Relaxed structures from a DFT study of an O vacancy near the interface of amorphous Al2O3 on amorphous InGaZn4O7

They can include metastable forms and reference structures, such as a clean host or a free molecule. Learned potentials proposed many of the starting structures, and made any amorphous part.

A periodic cell (Al52Ga11In11O154Zn44, charge +2), relaxed in r2SCAN:
272
Lattice="11 0 0 0 11 0 0 0 25.5228" pbc="T T T"
Al 3.624 1.335 0.017
Zn 3.532 4.355 0.065
Zn 0.553 1.321 0.205
O 5.498 3.892 0.207
O 8.564 7.747 0.172
Al 10.671 4.559 0.352
Zn 2.233 6.964 0.402
Zn 5.092 8.639 0.38
Ga 6.647 0.483 0.522
Zn 10.508 7.886 0.463
O 7.003 9.711 0.572
In 7.568 5.819 0.695
O 3.207 8.836 0.784
Zn 8.614 2.298 1.424
O 2.981 5.578 1.438
O 6.013 7.196 1.429
O 3.929 1.865 1.681
O 10.421 1.541 1.829
O 6.873 1.349 2.129
O 7.752 3.968 2.072
O 10.839 4.449 2.146
O 0.881 7.582 2.091
In 7.743 8.453 2.126
In 5.7 3.173 2.28
Zn 4.467 6.495 2.362
Zn 1.345 5.666 2.574
O 8.69 6.591 2.573
Zn 2.366 8.894 2.613
Zn 10.694 10.881 2.787
Ga 3.055 0.944 3.039
O 9.54 9.341 2.98
O 1.665 10.676 3.019
Zn 0.326 2.751 3.172
O 4.861 4.857 3.318
Zn 10.478 7.65 3.502
In 8.94 4.791 3.632
O 3.811 7.904 3.581
O 6.965 9.581 3.673
O 2.155 2.409 3.811
O 4.402 10.968 3.812
Zn 6.324 0.602 3.856
O 5.48 2.487 4.39
O 1.95 5.442 4.44
Zn 5.257 8.954 4.426
In 3.433 3.819 4.648
Ga 8.659 9.996 4.633
O 10.194 3.343 4.715
O 10.295 0.152 4.804
Zn 5.741 5.727 4.816
O 0.945 8.39 4.809
O 9.946 6.308 5.029
Zn 2.614 7.284 5.002
Zn 1.078 10.348 5.116
O 7.56 4.974 5.267
O 7.687 0.435 5.377
O 6.363 7.363 5.536
Zn 4.316 0.53 5.687
In 0.37 4.809 5.724
Zn 9.434 1.547 5.939
Ga 8.133 6.828 5.889
O 8.915 8.634 5.872
O 4.644 4.637 6.086
O 2.457 0.239 6.161
In 6.462 3.218 6.179
O 5.082 9.757 6.203
In 10.802 7.99 6.545
O 1.8 3.554 6.665
O 3.302 7.739 6.737
Zn 6.656 10.778 6.914
O 5.415 1.454 7.039
Zn 1.487 1.615 6.989
O 8.221 2.465 7.183
Zn 5.373 8.116 7.192
O 0.561 6.175 7.39
Zn 2.85 9.594 7.374
O 0.806 9.49 7.503
O 10.71 1.433 7.656
O 8.632 6.76 7.721
Zn 4.671 5.09 7.951
Zn 2.411 6.729 8.049
O 6.23 4.016 8.226
O 6.792 9.584 8.431
Ga 1.945 3.808 8.512
O 5.545 6.744 8.527
Zn 4.239 1.248 8.557
Zn 9.714 2.829 8.581
Zn 0.062 10.792 8.698
Zn 7.025 2.343 8.799
Zn 7.259 5.594 8.84
Zn 10.144 5.666 8.774
O 2.513 2.088 8.901
O 3.853 10.354 8.902
O 3.079 5.132 9.084
In 8.368 8.414 9.114
O 0.369 4.048 9.403
O 8.758 4.434 9.389
O 2.31 7.859 9.58
O 9.51 10.069 9.727
O 5.684 1.454 9.927
O 10.221 7.177 10.043
Zn 5.668 10.229 9.987
O 8.602 2.029 10.168
Zn 5.509 7.268 10.373
O 1.096 10.89 10.411
O 7.479 7.049 10.451
Ga 0.931 7.292 10.543
In 2.84 9.629 10.628
Ga 8.523 0.299 10.761
In 2.129 1.699 10.974
Ga 8.448 3.711 11.133
Zn 3.48 5.151 11.113
O 4.713 8.826 11.184
O 7.063 10.431 11.331
Ga 5.389 2.544 11.365
O 3.675 3.243 11.41
O 6.639 3.913 11.435
Zn 0.371 4.424 11.357
Zn 10.712 9.815 11.52
O 3.478 0.33 11.789
O 1.629 5.927 11.792
Zn 8.907 6.903 11.779
O 9.61 4.993 11.914
O 4.902 6.143 11.979
O 1.126 8.507 11.961
O 0.636 2.649 12.099
O 9.641 0.267 12.248
O 9.269 8.652 12.608
Zn 6.464 5.34 12.792
Zn 4.743 7.906 12.926
Ga 10.183 1.812 12.98
Zn 7.593 9.636 12.971
O 5.663 1.689 13.136
O 8.606 2.797 13.055
Al 1.567 7.188 13.121
Al 4.115 0.678 13.355
O 8.015 6.196 13.7
O 3.022 7.802 13.803
Zn 9.614 5.072 13.923
O 3.139 1.99 13.99
Ga 7.179 2.38 14.145
O 6.287 8.389 14.064
Zn 1.435 2.804 14.203
Zn 10.319 8.8 14.189
Zn 4.477 3.227 14.301
O 0.307 7.089 14.325
O 4.197 10.211 14.348
O 6.224 4.059 14.373
O 0.027 1.471 14.514
O 0.181 4.266 14.537
O 1.114 9.846 14.636
O 7.171 10.712 14.616
Al 2.76 9.193 14.878
Al 7.484 7.364 14.972
Al 5.737 9.799 15.266
Al 0.351 0.153 15.557
O 8.957 8.081 15.703
O 7.89 1.92 15.842
O 9.723 10.493 15.941
Al 8.109 0.191 16.004
Al 6.013 4.726 16.081
O 4.225 5.16 16.114
O 6.621 6.392 16.136
Al 0.32 6.876 16.086
O 1.982 3.182 16.202
O 5.01 2.852 16.293
Al 0.52 4.384 16.281
O 10.07 5.692 16.534
O 1.64 5.827 16.513
O 3.077 8.657 16.472
O 5.347 0.035 16.616
O 6.393 8.829 16.658
Al 3.524 3.652 16.849
O 7.54 4.194 16.96
Al 9.714 9.043 16.992
O 0.964 0.564 17.064
O 0.342 8.354 17.055
O 10.817 3.227 17.383
Al 5.016 1.501 17.472
Al 3.265 6.112 17.485
Al 1.378 2.13 17.594
Al 7.868 2.555 17.56
Al 8.69 5.396 17.582
Al 6.309 7.369 17.741
O 7.717 10.97 17.741
Al 1.992 8.733 17.828
O 3.309 1.687 17.945
Al 6.116 10.105 17.971
O 3.18 4.489 18.314
O 6.308 2.359 18.423
O 4.947 6.41 18.358
O 7.744 6.59 18.494
O 2.458 7.232 18.617
O 9.088 1.914 18.713
O 9.488 9.464 18.679
O 2.231 10.098 18.884
Al 10.394 3.184 19.134
O 9.182 4.567 19.103
O 5.846 8.749 19.053
Al 9.034 0.186 19.212
O 5.09 0.25 19.215
Al 3.249 0.485 19.291
O 1.295 2.732 19.283
Al 5.811 3.12 19.911
Al 2.536 4.013 19.909
O 6.464 4.729 20.1
O 1.077 5.297 20.056
Al 5.148 5.926 20.062
O 0.722 8.422 20.149
Al 9.998 8.517 20.064
Al 8.163 5.634 20.154
O 10.684 0.283 20.285
O 4.043 2.963 20.311
Al 1.967 6.965 20.325
O 9.305 7.006 20.432
Al 1.196 10.149 20.47
O 7.812 10.91 20.511
Al 4.975 8.622 20.591
O 3.576 5.513 20.706
Al 6.139 0.339 20.802
O 2.477 0.399 20.872
O 10.434 3.096 20.981
O 3.269 8.31 20.997
O 5.818 7.151 21.178
O 6.06 2.037 21.277
Al 0.452 4.464 21.458
O 9.49 9.189 21.624
O 5.298 10.013 21.594
Al 10.748 1.481 21.677
Al 4.435 2.531 22.012
O 2.095 3.825 21.961
O 8.373 5.553 22.014
O 1.8 6.627 22.145
Al 9.019 7.312 22.18
Al 8.43 10.507 22.227
O 0.938 10.063 22.399
O 9.241 1.148 22.536
Al 3.27 5.324 22.544
Al 2.348 0.299 22.648
Al 2.951 8.04 22.771
O 4.003 1.077 22.856
O 1.081 1.638 22.922
O 4.711 4.053 22.884
O 6.866 0.262 23.027
O 10.732 4.843 23.021
O 7.62 7.932 22.998
Al 5.967 7.201 23.092
O 4.2 6.805 23.179
O 10.425 7.5 23.271
O 7.527 3.375 23.424
Al 8.902 4.603 23.374
Al 10.621 9.304 23.42
Al 5.091 10.525 23.391
O 3.263 9.796 23.488
Al 7.893 1.651 23.564
Al 0.795 6.356 23.685
Al 1.627 3.26 23.756
O 8.982 9.94 23.896
Al 6.038 4.22 24.064
O 2.251 5.056 24.08
O 5.744 8.849 24.081
O 6.556 5.875 24.217
O 1.922 7.835 24.247
Al 7.709 8.883 24.549
O 3.029 2.723 24.715
Al 2.122 9.546 25.018
O 5.053 0.376 25.107
O 0.396 3.147 25.108
O 0.3 9.517 25.128
O 9.052 4.716 25.157
O 8.014 1.467 25.289
O 2.17 0.317 25.433
O 0.33 6.131 25.448

A periodic cell (Al52Ga11In11O154Zn44), relaxed in r2SCAN:
272
Lattice="11 0 0 0 11 0 0 0 25.5228" pbc="T T T"
Al 3.614 1.343 0.057
Zn 3.552 4.373 0.069
Zn 0.551 1.32 0.233
O 5.502 3.864 0.197
O 8.566 7.761 0.188
Al 10.68 4.57 0.359
Zn 2.248 6.954 0.38
Zn 5.085 8.636 0.393
Ga 6.644 0.501 0.522
Zn 10.517 7.898 0.474
O 7.004 9.731 0.587
In 7.571 5.822 0.687
O 3.201 8.831 0.799
O 6.005 7.2 1.443
Zn 8.617 2.303 1.454
O 2.985 5.591 1.455
O 3.936 1.869 1.715
O 10.422 1.551 1.857
O 6.864 1.363 2.135
O 7.752 3.976 2.085
O 0.861 7.598 2.101
In 7.741 8.455 2.134
O 10.846 4.465 2.15
In 5.689 3.186 2.295
Zn 4.458 6.513 2.393
Zn 1.343 5.698 2.592
O 8.679 6.593 2.57
Zn 2.354 8.892 2.641
Zn 10.726 10.888 2.825
O 9.534 9.361 2.968
O 1.672 10.673 3.041
Ga 3.042 0.946 3.068
Zn 0.33 2.775 3.184
O 4.865 4.871 3.337
Zn 10.48 7.684 3.548
O 3.789 7.902 3.629
In 8.937 4.816 3.653
O 6.944 9.578 3.671
O 2.156 2.43 3.82
O 4.406 10.972 3.819
Zn 6.315 0.604 3.853
O 5.462 2.494 4.412
O 1.94 5.463 4.454
Zn 5.239 8.969 4.455
Ga 8.646 10.015 4.617
O 10.195 3.365 4.723
In 3.415 3.848 4.683
O 10.282 0.162 4.81
Zn 5.731 5.764 4.842
O 0.921 8.371 4.851
O 9.945 6.301 5.041
Zn 2.601 7.296 5.085
O 7.553 5.015 5.283
Zn 1.018 10.318 5.267
O 7.664 0.437 5.366
O 6.353 7.395 5.575
Zn 4.331 0.586 5.684
In 0.37 4.832 5.763
O 8.925 8.637 5.807
Zn 9.434 1.586 5.913
Ga 8.126 6.862 5.925
O 4.646 4.67 6.101
O 2.477 0.282 6.158
In 6.453 3.25 6.187
O 5.024 9.778 6.223
In 10.752 7.961 6.616
O 1.848 3.605 6.661
O 3.285 7.723 6.829
Zn 6.645 10.792 6.921
Zn 1.548 1.677 7
O 5.423 1.467 7.069
O 8.202 2.471 7.151
Zn 5.401 8.163 7.257
O 0.576 6.181 7.434
O 0.819 9.538 7.395
Zn 2.918 9.625 7.353
O 10.731 1.517 7.569
O 8.73 6.878 7.738
Zn 4.682 5.143 7.975
O 6.243 4.05 8.215
Zn 2.348 6.824 8.218
O 6.756 9.559 8.4
Zn 9.715 2.88 8.527
Ga 1.972 3.849 8.527
Zn 4.248 1.212 8.595
O 5.598 6.767 8.555
Zn 0.088 10.864 8.582
Zn 6.974 2.358 8.785
Zn 7.297 5.636 8.843
O 2.569 2.134 8.891
O 3.853 10.32 8.937
Zn 10.243 5.739 8.952
O 3.112 5.148 9.112
In 8.346 8.466 9.212
O 8.79 4.472 9.313
O 0.39 4.03 9.409
O 9.509 10.16 9.575
O 2.318 7.737 9.85
O 5.699 1.402 9.956
Zn 5.637 10.191 10.031
O 8.557 2.05 10.08
O 10.361 7.206 10.222
O 1.139 10.978 10.235
Zn 5.558 7.293 10.42
O 7.535 7.022 10.462
Ga 8.474 0.326 10.676
In 2.825 9.614 10.696
In 2.144 1.688 10.971
Ga 1.007 7.287 11.033
Ga 8.42 3.716 11.053
Zn 3.436 5.221 11.138
O 7.176 10.214 11.219
O 4.723 8.82 11.265
Zn 10.715 9.95 11.291
Ga 5.411 2.461 11.437
O 6.623 3.87 11.391
Zn 0.4 4.37 11.406
O 3.701 3.24 11.481
O 3.49 0.328 11.818
O 9.598 4.92 11.832
Zn 8.974 6.9 11.838
O 4.949 6.136 11.926
O 1.641 5.785 11.992
O 1.167 8.859 11.987
O 9.595 0.308 12.13
O 0.612 2.568 12.068
O 9.366 8.666 12.606
Zn 6.408 5.262 12.818
Ga 10.133 1.808 12.975
Zn 4.691 7.803 12.991
Zn 7.734 9.621 12.983
O 5.721 1.539 13.095
O 8.562 2.788 13.074
Al 4.133 0.634 13.422
Zn 3.431 3.833 13.519
O 8.034 6.162 13.623
Zn 0.008 8.727 13.621
Zn 9.417 4.801 13.816
O 2.966 7.51 13.9
Al 1.862 6.074 14.006
O 3.179 1.918 14.053
Ga 7.05 2.429 14.148
O 0.2 6.875 14.108
O 6.319 8.281 14.117
Zn 1.398 2.551 14.279
O 0.034 1.188 14.391
O 10.972 3.975 14.443
O 6.326 4.106 14.384
O 4.195 10.052 14.363
O 7.207 10.607 14.611
O 1.248 9.695 14.824
Al 2.835 8.927 14.93
Al 7.59 7.27 14.95
Al 5.775 9.729 15.243
Al 0.337 0.01 15.591
O 7.815 1.879 15.813
O 9.087 7.855 15.794
O 1.47 5.784 15.889
Al 10.889 6.872 15.861
Al 8.106 0.167 15.986
Al 5.98 4.713 16.039
O 4.338 5.616 16.046
O 9.691 10.434 16.005
O 1.913 3.199 16.16
Al 0.341 4.288 16.155
O 4.84 3.177 16.303
O 6.864 6.333 16.253
Al 3.358 4.155 16.382
O 9.967 5.51 16.508
O 5.324 0.118 16.575
O 3.142 8.315 16.563
O 6.359 8.863 16.708
O 0.303 8.212 17.032
Al 9.714 8.985 16.996
O 0.926 0.566 17.056
O 7.42 4.087 17.063
Al 4.827 1.69 17.214
O 10.772 3.123 17.328
Al 8.546 5.345 17.546
Al 3.534 6.465 17.463
Al 1.444 2.123 17.555
Al 7.757 2.423 17.56
O 7.694 0.016 17.742
Al 6.444 7.434 17.817
Al 1.887 8.613 17.809
O 3.235 1.544 17.934
O 3.11 4.722 18.036
Al 6.064 10.197 17.986
O 6.158 2.232 18.357
O 5.039 6.553 18.466
O 7.795 6.582 18.592
O 2.401 7.174 18.634
O 9.015 1.912 18.75
O 9.457 9.43 18.684
O 2.167 10.002 18.823
Al 10.368 3.164 19.068
O 9.204 4.561 19.081
O 6.019 8.801 19.111
Al 8.992 0.171 19.203
Al 3.244 0.346 19.22
O 1.313 2.846 19.199
O 5.023 0.086 19.311
Al 2.56 4.143 19.616
Al 5.756 3.099 19.816
O 6.477 4.687 20.085
O 1.125 5.292 20.088
Al 5.205 5.924 20.118
Al 9.978 8.488 20.073
O 3.997 3.09 20.184
Al 8.22 5.595 20.161
O 0.705 8.393 20.17
O 10.661 0.258 20.268
Al 1.993 6.953 20.348
Al 1.162 10.123 20.431
O 9.36 6.962 20.487
O 7.782 10.933 20.531
Al 5.04 8.636 20.589
O 3.582 5.556 20.671
Al 6.084 0.332 20.801
O 2.445 0.363 20.804
O 10.476 3.048 20.943
O 3.311 8.323 20.989
O 5.939 2.036 21.212
O 5.852 7.154 21.222
Al 0.55 4.356 21.438
O 9.457 9.18 21.627
Al 10.742 1.448 21.665
O 5.339 9.983 21.666
Al 4.294 2.599 21.91
O 8.367 5.531 22.04
O 2.174 3.776 22.058
O 1.832 6.635 22.159
Al 9.017 7.289 22.204
Al 8.405 10.515 22.224
O 0.924 10.057 22.377
O 9.242 1.145 22.544
Al 3.28 5.325 22.541
Al 2.34 0.296 22.59
O 3.96 1.115 22.795
Al 2.971 8.057 22.766
O 1.07 1.617 22.923
O 4.716 4.067 22.855
O 10.78 4.803 22.988
O 7.631 7.907 23.047
O 6.861 0.295 23.06
Al 5.97 7.207 23.119
O 4.206 6.815 23.189
O 10.433 7.494 23.278
O 7.545 3.368 23.428
Al 8.947 4.571 23.362
Al 10.613 9.304 23.408
Al 5.085 10.559 23.399
O 3.254 9.828 23.495
Al 7.908 1.651 23.587
Al 0.81 6.353 23.676
Al 1.636 3.256 23.784
O 8.973 9.945 23.895
Al 6.038 4.203 24.043
O 2.271 5.083 24.115
O 5.747 8.86 24.108
O 6.527 5.866 24.247
O 1.931 7.857 24.244
Al 7.706 8.895 24.566
O 3.02 2.726 24.758
Al 2.119 9.559 25.029
O 5.044 0.407 25.105
O 0.392 3.145 25.123
O 9.069 4.725 25.145
O 0.295 9.53 25.116
O 8.033 1.473 25.312
O 0.334 6.141 25.443
O 2.17 0.314 25.51

A periodic cell (Al52Ga11In11O154Zn44, charge +1, net moment 1 μB), relaxed in r2SCAN:
272
Lattice="11 0 0 0 11 0 0 0 25.5228" pbc="T T T"
Al 3.595 1.342 0.018
Zn 3.516 4.367 0.069
Zn 0.534 1.332 0.21
O 5.477 3.889 0.188
O 8.536 7.749 0.162
Al 10.652 4.569 0.352
Zn 2.202 6.961 0.395
Zn 5.064 8.63 0.375
Ga 6.615 0.488 0.514
Zn 10.481 7.893 0.481
O 6.973 9.716 0.57
In 7.538 5.81 0.688
O 3.179 8.836 0.78
Zn 8.589 2.3 1.431
O 2.964 5.59 1.446
O 5.977 7.197 1.423
O 3.91 1.877 1.677
O 10.402 1.554 1.824
O 6.838 1.354 2.12
O 7.731 3.968 2.075
O 10.833 4.459 2.143
O 0.86 7.59 2.102
In 7.721 8.444 2.122
In 5.676 3.189 2.285
Zn 4.442 6.505 2.389
Zn 1.336 5.678 2.606
O 8.649 6.58 2.551
Zn 2.368 8.878 2.628
Zn 10.678 10.883 2.753
Ga 3.042 0.959 3.037
O 9.532 9.335 2.958
O 1.659 10.675 3.001
Zn 0.319 2.766 3.177
O 4.863 4.875 3.341
In 8.933 4.809 3.638
Zn 10.499 7.681 3.552
O 3.788 7.899 3.635
O 6.949 9.574 3.67
Zn 6.31 0.603 3.845
O 2.144 2.408 3.837
O 4.387 10.971 3.805
O 5.449 2.49 4.402
Zn 5.245 8.963 4.448
O 1.941 5.462 4.469
Ga 8.658 10.009 4.611
O 10.189 3.356 4.723
In 3.423 3.845 4.687
O 10.298 0.16 4.769
Zn 5.745 5.774 4.836
O 0.964 8.407 4.865
O 9.951 6.334 5.032
Zn 1.1 10.366 5.039
Zn 2.627 7.279 5.111
O 7.566 5.02 5.283
O 7.673 0.437 5.351
O 6.373 7.402 5.587
Zn 4.305 0.574 5.669
In 0.364 4.834 5.773
Zn 9.433 1.591 5.859
Ga 8.159 6.877 5.905
O 8.944 8.672 5.854
O 4.666 4.675 6.11
O 2.442 0.221 6.166
In 6.453 3.263 6.166
O 5.007 9.768 6.221
In 10.805 8.011 6.611
O 1.862 3.581 6.673
Zn 1.506 1.675 6.886
O 3.309 7.675 6.873
Zn 6.635 10.781 6.884
O 5.421 1.462 7.047
O 8.216 2.47 7.13
Zn 5.371 8.132 7.242
O 0.603 6.194 7.446
Zn 2.905 9.594 7.358
O 10.737 1.466 7.562
O 8.725 6.871 7.744
O 0.907 9.355 7.685
Zn 4.694 5.144 7.982
O 6.261 4.039 8.238
Zn 2.339 6.841 8.291
O 6.73 9.601 8.415
Zn 4.242 1.176 8.548
Zn 9.743 2.876 8.463
Ga 2.001 3.819 8.529
O 5.622 6.77 8.591
Zn 0.115 10.841 8.584
Zn 6.999 2.307 8.712
Zn 7.321 5.645 8.76
Zn 10.319 5.77 8.939
O 2.627 2.137 8.972
O 3.864 10.293 8.959
In 8.306 8.47 9.121
O 8.851 4.513 9.236
O 3.144 5.099 9.16
O 0.431 3.991 9.445
O 9.495 10.13 9.603
O 5.708 1.418 9.909
O 2.498 7.582 10.024
Zn 5.649 10.195 10.04
O 8.607 2.068 10.076
O 10.504 7.1 10.346
O 1.148 10.955 10.27
O 7.578 7.053 10.484
Zn 5.577 7.299 10.453
Ga 8.514 0.343 10.692
In 2.836 9.586 10.691
Ga 8.499 3.781 10.919
In 2.157 1.667 10.971
Zn 3.502 5.193 11.146
Ga 1.13 7.217 11.165
Zn 10.716 9.865 11.235
O 4.753 8.827 11.322
O 7.119 10.396 11.298
Ga 5.506 2.47 11.36
Zn 0.466 4.362 11.385
O 6.753 3.84 11.458
O 3.849 3.289 11.728
O 3.491 0.325 11.839
O 9.653 4.883 11.843
Zn 9.048 6.925 11.812
O 4.979 6.111 11.999
O 1.19 8.843 12.031
O 9.68 0.325 12.125
O 0.732 2.592 12.183
O 1.714 5.701 12.194
O 9.335 8.707 12.595
Zn 6.564 5.336 12.752
Ga 10.201 1.788 12.99
Zn 4.61 7.775 13.013
Zn 7.65 9.582 12.957
O 5.73 1.588 13.124
O 8.725 2.871 13.32
Al 4.151 0.547 13.427
Zn 10.953 8.871 13.627
Zn 4.41 3.297 13.728
O 8.095 6.127 13.686
Zn 9.579 4.81 13.815
O 2.869 7.433 13.949
Al 1.566 6.126 14.08
O 6.33 8.284 14.075
O 3.271 1.848 14.189
Ga 7.152 2.399 14.164
Zn 1.536 2.647 14.192
O 0.046 7.033 14.192
O 6.145 4.041 14.301
O 0.469 4.421 14.336
O 4.18 9.981 14.351
O 0.068 1.41 14.518
O 7.168 10.632 14.601
O 1.241 9.798 14.802
Al 2.773 8.904 14.928
Al 7.562 7.276 14.957
Al 5.767 9.701 15.236
Al 0.33 0.098 15.607
O 7.795 1.875 15.852
Al 10.778 6.987 15.938
O 9.007 7.871 15.899
O 9.675 10.476 15.948
Al 8.064 0.162 15.993
Al 5.941 4.702 16.012
O 4.179 5.383 15.957
O 1.473 5.998 16.04
O 1.963 3.239 16.126
O 6.671 6.343 16.143
Al 0.486 4.425 16.188
O 4.953 3.045 16.336
O 9.948 5.502 16.422
O 5.316 0.059 16.571
Al 3.468 3.907 16.637
O 3.091 8.308 16.555
O 6.37 8.831 16.676
O 7.441 4.127 16.956
Al 9.657 9.078 17.021
O 0.881 0.602 17.106
O 0.251 8.318 17.053
Al 4.914 1.583 17.333
O 10.842 3.247 17.312
Al 3.319 6.392 17.339
Al 8.576 5.338 17.535
Al 1.418 2.159 17.554
Al 7.785 2.493 17.557
Al 6.332 7.378 17.744
O 7.683 10.964 17.739
Al 1.861 8.632 17.831
O 3.247 1.602 17.913
Al 6.06 10.139 17.975
O 3.049 4.662 18.121
O 4.924 6.467 18.331
O 6.232 2.271 18.404
O 7.723 6.559 18.501
O 2.322 7.15 18.608
O 9.067 1.919 18.674
O 9.445 9.478 18.705
O 2.174 10.028 18.819
Al 10.387 3.191 19.069
O 9.161 4.558 19.058
O 5.875 8.75 19.058
O 5.03 0.161 19.245
Al 8.996 0.2 19.212
Al 3.22 0.392 19.224
O 1.291 2.802 19.224
Al 2.514 4.109 19.735
Al 5.756 3.113 19.855
O 6.43 4.719 20.049
Al 5.122 5.933 20.03
O 1.043 5.287 20.069
Al 8.151 5.615 20.132
O 0.678 8.41 20.143
Al 9.954 8.514 20.071
O 3.991 3.056 20.208
O 10.648 0.282 20.271
Al 1.938 6.945 20.33
O 9.267 7.003 20.428
Al 1.148 10.137 20.438
O 7.77 10.945 20.512
Al 4.969 8.624 20.579
O 3.528 5.544 20.652
Al 6.079 0.342 20.798
O 2.437 0.371 20.809
O 10.426 3.069 20.933
O 3.25 8.314 20.969
O 5.952 2.044 21.234
O 5.793 7.139 21.163
Al 0.469 4.396 21.45
O 9.446 9.194 21.621
O 5.288 9.993 21.614
Al 10.714 1.471 21.664
Al 4.311 2.578 21.934
O 2.113 3.803 21.998
O 8.351 5.532 21.999
O 1.783 6.63 22.14
Al 8.984 7.294 22.175
Al 8.387 10.518 22.22
O 0.903 10.059 22.372
O 9.213 1.153 22.534
Al 3.244 5.328 22.528
Al 2.316 0.297 22.599
O 3.946 1.101 22.796
O 4.681 4.07 22.842
Al 2.927 8.052 22.753
O 1.052 1.632 22.902
O 6.83 0.285 23.018
O 10.724 4.818 22.997
O 7.591 7.921 22.995
Al 5.938 7.2 23.082
O 4.173 6.814 23.154
O 10.4 7.493 23.248
O 7.503 3.373 23.41
Al 8.89 4.589 23.361
Al 10.585 9.301 23.405
Al 5.058 10.54 23.381
O 3.23 9.813 23.472
Al 7.866 1.655 23.568
Al 0.774 6.356 23.675
Al 1.611 3.265 23.762
O 8.943 9.941 23.886
Al 6.003 4.214 24.036
O 2.234 5.074 24.087
O 5.716 8.853 24.077
O 6.519 5.87 24.203
O 1.902 7.845 24.235
Al 7.675 8.881 24.545
O 3.01 2.731 24.717
Al 2.092 9.552 25.014
O 5.023 0.395 25.083
O 0.378 3.155 25.105
O 9.035 4.718 25.142
O 0.269 9.517 25.11
O 7.99 1.468 25.289
O 2.145 0.319 25.448
O 0.301 6.144 25.437
